Relaxed point defects in ScWN3 (R3c)

Each is one defect in a periodic cell, named by the atoms that it adds and removes. Nearby atoms may have rearranged, and its site needn't be the most stable one. Unless it was free, the lattice is the bulk crystal's, which may come from another functional.

One interstitial F atom (FN48Sc16W16, net moment 1 μB), relaxed in r2SCAN with the lattice free:
81
Lattice="10.5823 0.0989 -0.1661 5.2075 -9.3017 -0.2636 0.2048 6.045 -9.3865" pbc="T T T"
Sc 15.853 -3.131 -9.805
Sc 2.852 1.353 -9.501
W 11.042 3.2 -9.082
W 7.943 -1.725 -9.01
W 13.263 -1.509 -8.979
W 5.427 3.105 -8.758
N 9.148 -3.044 -8.158
N 14.412 -2.903 -8.218
N 8.62 -0.27 -8.214
N 11.682 -1.842 -8.085
N 11.865 1.761 -8.062
N 6.337 -1.936 -8.039
N 3.394 -0.133 -7.974
N 9.092 0.924 -8.018
N 6.593 1.688 -7.982
N 3.853 2.745 -7.852
F 9.129 3.294 -7.927
N 0.887 4.549 -7.93
N 6.091 4.584 -7.926
Sc 13.259 -4.461 -7.353
Sc 8.057 -4.673 -7.314
Sc 5.433 -0.009 -7.236
Sc 10.816 0.072 -7.21
W 10.535 -3.036 -6.598
W 5.315 -3.069 -6.515
W 2.706 1.563 -6.365
W 7.932 1.589 -6.404
N 14.919 -4.353 -5.883
N 9.626 -4.43 -5.779
N 12.313 -3.322 -5.78
N 7.063 -3.423 -5.728
N 10.001 -1.523 -5.717
N 12.33 0.288 -5.701
N 4.773 -1.581 -5.603
N 7.022 0.196 -5.647
N 4.469 1.215 -5.59
N 9.73 1.337 -5.588
N 7.444 3.158 -5.564
N 2.17 3.058 -5.46
Sc 15.826 -6.144 -5.113
Sc 10.553 -6.228 -5.038
Sc 13.223 -1.521 -4.996
Sc 7.938 -1.585 -4.867
W 13.184 -4.522 -4.278
W 7.899 -4.573 -4.205
W 5.301 0.061 -4.07
W 10.567 0.161 -4.142
N 9.045 -5.981 -3.457
N 14.319 -5.923 -3.52
N 11.601 -4.862 -3.394
N 8.589 -3.091 -3.371
N 11.712 -1.281 -3.411
N 6.317 -4.897 -3.317
N 3.283 -3.133 -3.276
N 6.425 -1.341 -3.302
N 8.986 -0.215 -3.239
N 5.982 1.544 -3.247
N 3.71 -0.282 -3.149
N 0.674 1.53 -3.141
Sc 7.928 -7.643 -2.716
Sc 13.192 -7.629 -2.728
Sc 10.607 -2.962 -2.674
Sc 5.316 -3.026 -2.492
W 10.462 -6.079 -1.892
W 5.158 -6.162 -1.839
W 2.616 -1.416 -1.774
W 7.886 -1.435 -1.75
N 9.505 -7.508 -1.16
N 14.764 -7.402 -1.186
N 6.923 -6.528 -1.143
N 12.232 -6.396 -1.109
N 9.897 -4.574 -1.052
N 6.929 -2.828 -0.969
N 12.204 -2.802 -1.021
N 9.643 -1.771 -0.99
N 4.696 -4.643 -0.902
N 4.36 -1.841 -0.895
N 7.353 0.071 -0.851
N 2.029 -0.012 -0.787
Sc 7.733 -4.711 -0.37
Sc 5.23 0.026 -0.104
